Relaxed structures from a DFT study of interstitial vanadium (V, which isn't a vacancy) in SiGe (F-43m)

They can include metastable forms and reference structures, such as a clean host or a free molecule. Learned potentials proposed many of the starting structures, and made any amorphous part.

A periodic cell (Ge128Si128V, net moment 1 μB), relaxed in DD-r2SCAN (7.7% exact exchange):
257
Lattice="-11.077 11.077 11.077 11.077 -11.077 11.077 11.077 11.077 -11.077" pbc="T T T"
Si 9.705 9.682 -9.681
Ge 8.314 8.305 -8.305
Si 9.696 6.921 -6.92
Si 9.696 12.45 -6.919
Ge 8.31 5.537 -5.537
Ge 13.848 5.534 -5.534
Ge 5.542 8.309 -5.538
Ge 11.08 8.307 -5.536
Ge 8.304 11.071 -5.539
Si 9.694 4.152 -4.152
Si 6.924 6.922 -4.153
Si 12.464 6.921 -4.151
Si 4.155 9.694 -4.156
Si 9.69 9.689 -4.154
Si 6.921 12.46 -4.156
Si 4.156 4.148 -4.148
Si 15.238 4.15 -4.149
Ge 2.771 2.766 -2.766
Ge 8.31 2.768 -2.768
Ge 13.831 2.771 -2.771
Ge 5.54 5.538 -2.769
Ge 11.077 5.538 -2.767
Ge 2.771 8.31 -2.77
Ge 8.307 8.306 -2.768
Ge 5.538 11.077 -2.769
Ge 11.075 11.076 -2.771
Ge 2.767 13.846 -2.768
Ge 8.306 13.845 -2.772
Ge 5.536 16.614 -2.771
Si 4.154 1.382 -1.382
Si 9.694 1.383 -1.383
Si 15.255 1.414 -1.414
Si 1.39 4.158 -1.385
Si 6.924 4.153 -1.384
Si 12.457 4.157 -1.373
Si 4.156 6.926 -1.386
Si 9.692 6.923 -1.383
Si 1.386 9.696 -1.386
Si 6.923 9.693 -1.385
Si 4.154 12.462 -1.385
Si 1.384 15.231 -1.383
Ge 2.77 -0.002 0.002
Ge 8.307 0 0
Ge 13.842 -0.02 0.02
V 16.619 0.004 -0.004
Ge 19.463 0.003 -0.003
Ge 0.005 2.773 -0.005
Ge 5.539 2.769 -0.001
Ge 11.077 2.765 0.006
Ge 16.618 2.848 -0.003
Ge 2.772 5.541 -0.002
Ge 8.309 5.537 0.002
Ge 13.842 5.546 0.005
Ge 0.002 8.311 -0.002
Ge 5.54 8.309 0
Ge 11.074 8.311 0
Ge 2.77 11.079 0
Ge 8.307 11.078 -0.001
Ge -0.002 13.848 0.002
Ge 5.539 13.846 -0.001
Ge 2.772 16.613 0
Ge 0.007 19.381 0.005
Si 4.154 -1.387 1.387
Si 9.694 -1.383 1.383
Si 15.168 -1.447 1.447
Si 1.383 1.384 1.383
Si 6.923 1.385 1.384
Si 12.471 1.387 1.39
Si 18.029 1.414 1.361
Si 4.153 4.152 1.382
Si 9.692 4.152 1.388
Si 15.219 4.167 1.396
Si 1.381 6.92 1.381
Si 6.923 6.923 1.385
Si 12.456 6.93 1.387
Si 4.151 9.69 1.384
Si 9.69 9.695 1.385
Si 1.384 12.462 1.385
Si 6.92 12.459 1.384
Si -1.387 15.231 1.388
Si 4.156 15.23 1.385
Si 1.391 17.996 1.387
Ge 2.772 -2.773 2.774
Ge 8.309 -2.767 2.767
Ge 13.8 -2.815 2.815
Ge 0.007 -0.005 2.773
Ge 5.538 0.002 2.769
Ge 11.076 0.004 2.768
Ge 16.596 -0.02 2.774
Ge -2.768 2.771 2.785
Ge 2.768 2.768 2.768
Ge 8.306 2.769 2.771
Ge 13.843 2.776 2.772
Ge -0.005 5.534 2.767
Ge 5.538 5.536 2.766
Ge 11.074 5.541 2.771
Ge 2.765 8.304 2.766
Ge 8.306 8.31 2.77
Ge -0.003 11.077 2.766
Ge 5.536 11.075 2.768
Ge -2.77 13.845 2.771
Ge 2.771 13.845 2.77
Ge 8.304 13.843 2.768
Ge 0.003 16.613 2.771
Si 18.002 -1.39 4.144
Si 15.225 1.387 4.144
Si 4.151 6.918 4.147
Si 1.379 9.69 4.147
Si 4.157 -4.157 4.157
Si 9.691 -4.152 4.152
Si 15.238 -4.169 4.17
Si 1.391 -1.387 4.159
Si 6.924 -1.381 4.152
Si 12.446 -1.377 4.17
Si 4.153 1.386 4.154
Si 9.691 1.387 4.155
Si 1.382 4.152 4.151
Si 6.921 4.154 4.154
Si 12.459 4.158 4.156
Si 17.988 4.158 4.158
Si -1.388 6.921 4.151
Si 9.69 6.926 4.156
Si -4.154 9.692 4.154
Si 6.922 9.694 4.155
Si -1.385 12.46 4.154
Si 4.155 12.461 4.155
Si -4.153 15.231 4.155
Si 1.387 15.229 4.156
Ge 8.307 -5.536 5.536
Ge 13.845 -5.547 5.547
Ge 5.54 -2.765 5.536
Ge 11.068 -2.77 5.547
Ge 2.772 0 5.541
Ge 8.307 0.002 5.539
Ge 13.847 0.004 5.539
Ge -0.001 2.767 5.538
Ge 5.537 2.771 5.54
Ge 11.075 2.772 5.54
Ge 16.609 2.766 5.538
Ge -2.772 5.539 5.538
Ge 2.767 5.537 5.536
Ge 8.305 5.539 5.539
Ge 13.844 5.542 5.541
Ge -5.539 8.311 5.541
Ge -0.003 8.306 5.536
Ge 5.533 8.304 5.531
Ge 11.072 8.31 5.543
Ge -2.768 11.076 5.54
Ge 2.765 11.072 5.531
Ge 8.311 11.082 5.533
Ge -5.537 13.846 5.539
Ge 0 13.844 5.539
Ge 5.543 13.85 5.533
Si 9.698 -6.917 6.917
Si 12.463 -4.152 6.924
Si 6.924 -4.148 6.919
Si 4.156 -1.384 6.925
Si 9.686 -1.382 6.929
Si 1.384 1.383 6.923
Si 6.922 1.387 6.924
Si 12.46 1.387 6.924
Si -1.387 4.153 6.921
Si 4.15 4.154 6.925
Si 9.69 4.156 6.925
Si 15.227 4.153 6.923
Si -4.156 6.923 6.923
Si 1.382 6.921 6.919
Si 6.911 6.919 6.92
Si 12.459 6.926 6.926
Si -6.924 9.695 6.925
Si -1.385 9.689 6.925
Si 4.142 9.682 6.91
Si 9.688 9.7 6.928
Si -4.153 12.461 6.924
Si 1.38 12.45 6.92
Si 6.938 12.477 6.911
Ge 5.541 11.08 8.229
Ge 8.316 -8.299 8.299
Ge 5.543 -5.533 8.304
Ge 11.079 -5.536 8.309
Ge 2.771 -2.77 8.309
Ge 8.304 -2.767 8.311
Ge 5.539 0.001 8.308
Ge 11.076 0.002 8.308
Ge 2.767 2.768 8.308
Ge 8.306 2.772 8.309
Ge -0.002 5.537 8.306
Ge 5.532 5.54 8.312
Ge 11.076 5.539 8.31
Ge -8.309 8.31 8.309
Ge -2.771 8.306 8.308
Ge 2.766 8.305 8.301
Ge 8.309 8.292 8.306
Ge -5.538 11.078 8.308
Ge 0 11.071 8.312
Si 9.704 -9.677 9.677
Si 6.938 -6.911 9.677
Si 4.155 -4.155 9.694
Si 9.696 -4.148 9.692
Si 1.384 -1.385 9.692
Si 6.92 -1.384 9.695
Si -1.386 1.384 9.691
Si 4.154 1.385 9.692
Si 9.691 1.386 9.693
Si -4.155 4.154 9.691
Si 1.383 4.154 9.691
Si 6.921 4.156 9.694
Si -6.924 6.923 9.692
Si -1.386 6.922 9.691
Si 4.148 6.933 9.69
Si 9.696 6.919 9.704
Si -9.694 9.694 9.694
Si -4.154 9.693 9.692
Si 1.394 9.687 9.69
Si 6.952 9.717 9.663
Ge 8.311 -5.533 11.072
Ge 5.536 -2.768 11.079
Ge 2.77 0 11.076
Ge 8.307 0.001 11.076
Ge -0.001 2.769 11.075
Ge 5.538 2.769 11.077
Ge -2.77 5.538 11.075
Ge 2.77 5.538 11.073
Ge 8.303 5.54 11.083
Ge -5.539 8.309 11.076
Ge -0.001 8.309 11.073
Ge 5.519 8.304 11.097
Si 9.688 -6.927 12.455
Si 6.922 -4.155 12.46
Si 4.151 -1.384 12.464
Si 9.69 -1.384 12.459
Si 1.386 1.386 12.459
Si 6.923 1.385 12.461
Si -1.391 4.148 12.46
Si 4.155 4.156 12.46
Si -4.153 6.926 12.459
Si 1.368 6.908 12.454
Si 6.925 6.933 12.467
Ge 8.306 -2.77 13.845
Ge 0.002 0.002 13.843
Ge 5.54 0 13.845
Ge 2.771 2.771 13.844
Ge -5.537 5.541 13.843
Ge -0.009 5.53 13.847
Ge 5.542 5.538 13.845
Ge 5.533 -5.531 13.85
Ge 2.765 -2.766 13.85
Si 4.151 -4.147 15.236
Si 1.381 -1.381 15.234
Si -1.381 1.386 15.225
Si 4.156 1.386 15.229
Si -4.153 4.158 15.225
Si 1.386 4.153 15.23
Ge 2.772 0.002 16.613
Ge 0.002 2.769 16.613
Si 1.39 1.386 17.996
Ge 0.005 0.005 19.381

A periodic cell (Ge128Si128V, charge +2, net moment 3 μB), relaxed in r2SCAN:
257
Lattice="-11.0935 11.0935 11.0935 11.0935 -11.0935 11.0935 11.0935 11.0935 -11.0935" pbc="T T T"
Si 9.717 9.689 -9.688
Ge 8.331 8.308 -8.308
Si 9.717 6.923 -6.922
Si 6.951 9.689 -6.922
Ge 13.861 5.556 -5.555
Ge 8.318 5.544 -5.544
Ge 5.544 8.32 -5.537
Ge 11.095 8.322 -5.544
Ge 8.32 11.096 -5.537
Ge 5.548 13.868 -5.537
Si 4.163 4.157 -4.157
Si 9.704 4.158 -4.158
Si 15.265 4.178 -4.178
Si 6.937 6.931 -4.155
Si 12.482 6.936 -4.158
Si 4.16 9.708 -4.152
Si 9.708 9.703 -4.155
Si 6.932 12.479 -4.152
Si 4.155 15.256 -4.155
Ge 2.775 2.772 -2.772
Ge 8.316 2.774 -2.774
Ge 13.814 2.826 -2.826
Ge 5.545 5.547 -2.772
Ge 11.084 5.556 -2.778
Ge 2.772 8.32 -2.77
Ge 8.318 8.322 -2.77
Ge 5.546 11.094 -2.767
Ge 2.774 13.866 -2.77
Si 4.162 1.387 -1.387
Si 9.698 1.386 -1.385
Si 15.195 1.445 -1.445
Si 1.39 4.162 -1.391
Si 6.932 4.16 -1.386
Si 12.462 4.178 -1.374
Si 4.16 6.933 -1.386
Si 9.703 6.937 -1.383
Si 1.386 9.708 -1.386
Si 6.933 9.707 -1.384
Si 4.159 12.48 -1.384
Si 1.389 15.251 -1.383
Ge 2.778 0 0
Ge 8.313 0 0
Ge 13.823 0 0
V 16.64 0 0
Ge 19.456 0 0
Ge 0.009 2.774 0.002
Ge 5.546 2.774 0
Ge 11.083 2.774 -0.002
Ge 16.639 2.817 0
Ge 2.774 5.547 0.001
Ge 8.318 5.547 0
Ge 13.865 5.557 -0.002
Ge -0.001 8.322 0.001
Ge 5.546 8.32 0
Ge 11.093 8.322 0
Ge 2.772 11.094 0
Ge 8.32 11.094 0
Ge -0.001 13.866 0
Ge 5.546 13.868 0
Ge 2.774 16.64 0
Ge 0.009 19.413 -0.002
Si 4.162 -1.387 1.387
Si 9.698 -1.385 1.386
Si 15.195 -1.445 1.445
Si 1.393 1.386 1.386
Si 6.93 1.387 1.387
Si 12.468 1.405 1.405
Si 18.084 1.445 1.445
Si -1.37 4.178 1.374
Si 4.16 4.16 1.386
Si 9.701 4.162 1.391
Si 15.234 4.171 1.405
Si 1.389 6.937 1.383
Si 6.932 6.933 1.386
Si 12.477 6.938 1.391
Si -1.387 9.707 1.386
Si 4.159 9.707 1.384
Si 9.706 9.708 1.386
Si 1.386 12.479 1.386
Si 6.933 12.48 1.384
Si -1.385 15.249 1.391
Si 4.16 15.254 1.386
Si 1.39 18.025 1.391
Ge 2.775 -2.772 2.772
Ge 8.316 -2.773 2.774
Ge 13.813 -2.826 2.826
Ge 0.009 0.002 2.774
Ge 5.546 0 2.774
Ge 11.083 -0.002 2.774
Ge 16.639 0 2.817
Ge -2.721 2.826 2.826
Ge 2.776 2.774 2.774
Ge 8.316 2.772 2.772
Ge 13.854 2.785 2.785
Ge 5.546 5.547 2.772
Ge 11.09 5.549 2.772
Ge 0.008 5.556 2.778
Ge -2.774 8.324 2.774
Ge 2.774 8.322 2.771
Ge 8.32 8.32 2.77
Ge -0.001 11.094 2.772
Ge 5.546 11.094 2.768
Ge 2.772 13.867 2.77
Ge 8.318 13.866 2.771
Ge 0.002 16.638 2.772
Si 4.163 -4.157 4.157
Si 9.704 -4.158 4.158
Si 15.265 -4.178 4.178
Si 1.39 -1.391 4.162
Si 6.932 -1.386 4.16
Si 12.461 -1.374 4.178
Si -1.37 1.374 4.178
Si 4.16 1.386 4.16
Si 9.701 1.391 4.162
Si 15.234 1.405 4.171
Si -4.173 4.178 4.178
Si 1.388 4.158 4.158
Si 6.929 4.157 4.157
Si 12.468 4.171 4.171
Si -1.39 6.936 4.158
Si 4.155 6.931 4.156
Si 9.704 6.936 4.158
Si -4.162 9.707 4.16
Si 1.384 9.703 4.156
Si 6.931 9.708 4.153
Si -1.391 12.477 4.157
Si 4.16 12.479 4.153
Si -4.157 15.249 4.162
Si 1.388 15.251 4.158
Ge 8.318 -5.544 5.544
Ge 5.545 -2.772 5.547
Ge 2.774 0.001 5.547
Ge 8.318 0 5.547
Ge 5.547 2.772 5.547
Ge 11.09 2.772 5.549
Ge 2.774 5.544 5.544
Ge 8.324 5.538 5.538
Ge 13.867 5.549 5.549
Ge -5.547 8.322 5.547
Ge -0.003 8.322 5.544
Ge 5.548 8.32 5.537
Ge 11.101 8.315 5.538
Ge -2.776 11.094 5.547
Ge 2.772 11.096 5.537
Ge 8.32 11.091 5.537
Ge -5.548 13.866 5.547
Ge -0.01 13.872 5.538
Ge 5.544 13.868 5.537
Ge 13.861 -5.555 5.556
Ge 11.084 -2.778 5.556
Ge 13.865 -0.002 5.557
Ge 0.008 2.778 5.556
Ge -2.769 5.556 5.556
Si 9.717 -6.922 6.923
Si 6.937 -4.155 6.931
Si 12.482 -4.158 6.936
Si 4.16 -1.386 6.933
Si 9.703 -1.383 6.937
Si 1.389 1.383 6.937
Si 6.932 1.386 6.933
Si 12.477 1.391 6.938
Si -1.39 4.158 6.936
Si 4.155 4.156 6.931
Si 9.704 4.158 6.936
Si -4.165 6.937 6.937
Si 1.375 6.923 6.923
Si 6.92 6.916 6.916
Si 12.482 6.936 6.936
Si -6.934 9.708 6.933
Si -1.392 9.703 6.931
Si 4.141 9.689 6.922
Si 9.724 9.719 6.916
Si -4.161 12.479 6.933
Si 1.368 12.468 6.916
Si 6.951 12.499 6.922
Ge 8.331 -8.308 8.308
Ge 5.544 -5.537 8.32
Ge 11.095 -5.544 8.322
Ge 2.772 -2.77 8.32
Ge 8.318 -2.77 8.322
Ge -0.001 0.001 8.322
Ge 5.546 0 8.319
Ge 11.093 0 8.322
Ge -2.774 2.774 8.324
Ge 2.774 2.771 8.322
Ge 8.32 2.77 8.32
Ge -5.547 5.547 8.322
Ge -0.003 5.544 8.322
Ge 5.548 5.537 8.32
Ge 11.101 5.538 8.315
Ge -8.317 8.32 8.32
Ge -2.777 8.322 8.322
Ge 2.761 8.308 8.308
Ge 8.372 8.268 8.268
Ge -5.548 11.094 8.319
Ge -0.011 11.096 8.32
Ge 5.546 11.094 8.277
Si 6.991 9.649 9.649
Si 9.717 -9.688 9.688
Si 6.951 -6.922 9.689
Si 4.16 -4.152 9.708
Si 9.708 -4.155 9.703
Si 1.386 -1.386 9.708
Si 6.933 -1.384 9.707
Si -1.387 1.386 9.707
Si 4.159 1.384 9.707
Si 9.706 1.386 9.708
Si -4.162 4.16 9.707
Si 1.384 4.156 9.703
Si 6.932 4.153 9.708
Si -6.934 6.933 9.708
Si -1.392 6.931 9.703
Si 4.141 6.922 9.689
Si 9.724 6.916 9.719
Si -9.7 9.708 9.708
Si -4.164 9.707 9.707
Si 1.375 9.689 9.689
Ge 8.32 -5.537 11.096
Ge 5.546 -2.767 11.094
Ge 2.772 0 11.094
Ge 8.32 0 11.094
Ge -0.001 2.772 11.094
Ge 5.546 2.768 11.094
Ge -2.776 5.547 11.094
Ge 2.772 5.537 11.096
Ge 8.32 5.537 11.091
Ge -5.548 8.32 11.094
Ge -0.011 8.32 11.096
Ge 5.546 8.277 11.094
Si 6.931 -4.152 12.479
Si 4.159 -1.384 12.48
Si 1.386 1.386 12.479
Si 6.933 1.384 12.48
Si -1.391 4.157 12.477
Si 4.16 4.153 12.479
Si -4.161 6.933 12.479
Si 1.368 6.916 12.468
Si 6.951 6.922 12.499
Ge 5.548 -5.537 13.868
Ge 2.774 -2.77 13.866
Ge -0.001 0 13.866
Ge 5.546 0 13.868
Ge 2.772 2.77 13.867
Ge 8.318 2.771 13.866
Ge -5.548 5.547 13.866
Ge -0.01 5.538 13.872
Ge 5.544 5.537 13.868
Si -1.385 1.391 15.249
Si -4.157 4.162 15.249
Si 4.155 -4.155 15.256
Si 1.389 -1.383 15.251
Si 4.16 1.386 15.254
Si 1.388 4.158 15.251
Ge 2.774 0 16.64
Ge 0.002 2.772 16.638
Si 1.39 1.391 18.025
Ge 0.009 -0.002 19.413

A periodic cell (Ge128Si128V, charge +1, net moment 4 μB), relaxed in r2SCAN:
257
Lattice="-11.0935 11.0935 11.0935 11.0935 -11.0935 11.0935 11.0935 11.0935 -11.0935" pbc="T T T"
Si 9.712 6.927 -6.929
Si 6.947 9.692 -6.932
Ge 13.863 5.555 -5.556
Ge 8.318 5.546 -5.547
Ge 5.545 8.32 -5.543
Ge 11.094 8.322 -5.547
Ge 8.319 11.094 -5.543
Ge 5.546 13.867 -5.543
Si 4.162 4.156 -4.156
Si 9.704 4.159 -4.16
Si 15.261 4.178 -4.175
Si 6.935 6.933 -4.159
Si 12.48 6.936 -4.16
Si 4.16 9.708 -4.158
Si 9.707 9.705 -4.159
Si 6.932 12.479 -4.158
Si 4.157 15.255 -4.159
Ge 2.775 2.772 -2.771
Ge 8.317 2.774 -2.774
Ge 13.818 2.822 -2.821
Ge 5.546 5.547 -2.773
Ge 11.084 5.556 -2.778
Ge 2.773 8.321 -2.772
Ge 8.317 8.322 -2.773
Ge 5.546 11.094 -2.771
Ge 2.775 13.865 -2.773
Si 4.161 1.386 -1.386
Si 9.701 1.387 -1.387
Si 15.19 1.449 -1.444
Si 1.391 4.164 -1.388
Si 6.932 4.161 -1.386
Si 12.462 4.178 -1.378
Si 4.161 6.935 -1.387
Si 9.702 6.938 -1.385
Si 1.387 9.709 -1.387
Si 6.932 9.708 -1.386
Si 4.16 12.48 -1.386
Si 9.705 12.479 -1.387
Si 1.39 15.25 -1.385
Si 6.931 15.252 -1.387
Ge 2.776 0 0
Ge 8.316 0 0
Ge 13.829 0 0
V 16.639 0 0
Ge 19.45 0 0
Ge 0.009 2.777 0.002
Ge 5.546 2.774 0
Ge 11.083 2.777 -0.002
Ge 16.639 2.81 0
Ge 2.775 5.549 0
Ge 8.316 5.549 0
Ge 13.863 5.557 -0.002
Ge 0.001 8.323 0
Ge 5.546 8.321 0
Ge 11.09 8.323 0
Ge 2.774 11.094 0
Ge 8.318 11.094 0
Ge 0.002 13.864 0
Ge 5.546 13.866 0
Ge 2.775 16.638 0
Ge 0.009 19.41 -0.002
Si 4.161 -1.386 1.386
Si 9.701 -1.387 1.387
Si 1.391 1.387 1.387
Si 6.931 1.386 1.386
Si 12.469 1.4 1.394
Si 18.089 1.449 1.444
Si -1.37 4.178 1.378
Si 4.16 4.161 1.386
Si 9.701 4.164 1.388
Si 15.24 4.171 1.394
Si 1.39 6.938 1.385
Si 6.931 6.935 1.387
Si 12.476 6.939 1.388
Si -1.387 9.707 1.386
Si 4.16 9.708 1.386
Si 9.705 9.709 1.387
Si 1.387 12.479 1.387
Si 6.932 12.48 1.386
Si -1.384 15.248 1.388
Si 4.161 15.252 1.387
Si 1.391 18.024 1.388
Si -1.377 20.788 1.394
Ge 2.775 -2.771 2.771
Ge 8.317 -2.774 2.774
Ge 13.818 -2.821 2.821
Ge 0.005 0.001 2.773
Ge 5.546 0 2.774
Ge 11.087 0 2.773
Ge 16.639 0 2.807
Ge -2.726 2.822 2.821
Ge 2.775 2.774 2.774
Ge 8.317 2.772 2.771
Ge 13.857 2.783 2.774
Ge 5.546 5.547 2.773
Ge 11.091 5.549 2.771
Ge 0.008 5.556 2.778
Ge -2.773 8.323 2.774
Ge 2.775 8.322 2.773
Ge 8.319 8.321 2.773
Ge 0 11.094 2.773
Ge 5.546 11.094 2.772
Ge 2.773 13.866 2.773
Ge 8.317 13.865 2.773
Ge 0.001 16.638 2.771
Ge -2.765 19.404 2.774
Si 4.162 -4.156 4.156
Si 9.704 -4.159 4.161
Si 15.261 -4.177 4.175
Si 1.389 -1.388 4.161
Si 6.932 -1.386 4.16
Si 12.462 -1.379 4.175
Si -1.37 1.379 4.175
Si 4.16 1.386 4.161
Si 9.703 1.389 4.161
Si 15.238 1.401 4.161
Si -4.169 4.178 4.175
Si 1.388 4.159 4.161
Si 6.93 4.156 4.156
Si 12.473 4.167 4.164
Si -1.388 6.936 4.161
Si 4.157 6.933 4.159
Si 9.705 6.935 4.157
Si -4.161 9.708 4.16
Si 1.385 9.705 4.159
Si 6.932 9.708 4.158
Si -1.392 12.478 4.156
Si 4.16 12.479 4.158
Si -4.159 15.25 4.161
Si 1.387 15.253 4.157
Ge 8.318 -5.545 5.547
Ge 5.545 -2.772 5.547
Ge 2.774 0.001 5.547
Ge 8.318 0 5.547
Ge 5.546 2.772 5.547
Ge 11.091 2.772 5.547
Ge 2.774 5.546 5.547
Ge 8.322 5.538 5.537
Ge 13.867 5.548 5.547
Ge -5.547 8.321 5.547
Ge -0.002 8.322 5.547
Ge 5.546 8.32 5.544
Ge 11.101 8.317 5.537
Ge -2.775 11.094 5.547
Ge 2.772 11.094 5.544
Ge 8.319 11.093 5.543
Ge -5.548 13.866 5.547
Ge -0.009 13.87 5.537
Ge 5.545 13.867 5.543
Ge 13.863 -5.555 5.557
Ge 11.084 -2.776 5.557
Ge 13.866 0 5.55
Ge 0.008 2.777 5.557
Ge -2.771 5.555 5.557
Si 9.712 -6.927 6.93
Si 6.934 -4.157 6.933
Si 12.48 -4.159 6.937
Si 4.16 -1.386 6.933
Si 9.702 -1.384 6.938
Si 1.39 1.385 6.938
Si 6.932 1.386 6.933
Si 12.478 1.389 6.935
Si -1.388 4.159 6.937
Si 4.158 4.157 6.933
Si 9.705 4.158 6.933
Si -4.163 6.938 6.938
Si 1.38 6.927 6.93
Si 6.925 6.916 6.918
Si 12.482 6.935 6.933
Si -6.934 9.707 6.933
Si -1.391 9.705 6.933
Si 4.145 9.692 6.933
Si 9.723 9.715 6.918
Si -4.162 12.48 6.933
Si 1.369 12.472 6.918
Si 6.947 12.495 6.933
Ge 8.329 -8.311 8.32
Ge 5.545 -5.54 8.321
Ge 11.095 -5.545 8.323
Ge 2.772 -2.77 8.319
Ge 8.318 -2.771 8.323
Ge -0.001 0 8.321
Ge 5.546 0 8.32
Ge 11.093 0 8.321
Ge -2.775 2.773 8.321
Ge 2.774 2.771 8.323
Ge 8.32 2.771 8.319
Ge -5.547 5.547 8.321
Ge -0.003 5.545 8.323
Ge 5.546 5.541 8.321
Ge 11.101 5.538 8.316
Ge -8.318 8.32 8.319
Ge -2.776 8.322 8.323
Ge 2.763 8.311 8.32
Ge 8.367 8.272 8.272
Ge -5.548 11.094 8.32
Ge -0.007 11.094 8.321
Ge 5.546 11.094 8.287
Si 6.995 9.645 9.65
Si 9.716 -9.694 9.7
Si 6.945 -6.923 9.7
Si 4.159 -4.154 9.707
Si 9.709 -4.155 9.706
Si 1.385 -1.386 9.707
Si 6.932 -1.385 9.708
Si 4.16 1.385 9.708
Si 9.707 1.386 9.707
Si 1.383 4.155 9.706
Si 6.933 4.155 9.707
Si -6.934 6.933 9.707
Si -1.393 6.93 9.706
Si 4.146 6.923 9.7
Si 9.723 6.916 9.716
Si -9.702 9.707 9.707
Si -4.163 9.707 9.708
Si 1.375 9.694 9.7
Ge 8.323 -5.537 11.096
Ge 5.546 -2.77 11.094
Ge 2.772 0 11.094
Ge 8.32 0 11.094
Ge -0.003 2.771 11.094
Ge 5.546 2.77 11.094
Ge -2.777 5.545 11.094
Ge 2.769 5.537 11.096
Ge 8.323 5.537 11.092
Ge -5.548 8.32 11.094
Ge -0.011 8.317 11.096
Ge 5.546 8.283 11.094
Si 6.933 -4.154 12.481
Si 4.16 -1.385 12.48
Si 1.385 1.386 12.48
Si 6.932 1.385 12.48
Si -1.392 4.156 12.479
Si 4.159 4.155 12.481
Si -4.161 6.933 12.48
Si 1.369 6.916 12.472
Si 6.945 6.923 12.488
Si 4.097 9.645 12.537
Ge 5.546 -5.54 13.866
Ge 2.774 -2.771 13.864
Ge -0.001 0 13.867
Ge 5.546 0 13.867
Ge 2.772 2.771 13.868
Ge 8.318 2.771 13.865
Ge -5.548 5.547 13.867
Ge -0.009 5.538 13.872
Ge 5.545 5.541 13.866
Si 1.39 -1.384 15.249
Si 4.158 -4.157 15.254
Si -1.386 1.389 15.253
Si 4.16 1.386 15.254
Si -4.159 4.161 15.253
Si 1.387 4.158 15.254
Ge 2.774 0 16.641
Ge 0 2.772 16.641
Si 1.389 1.389 18.027
Ge 0.005 0 19.414
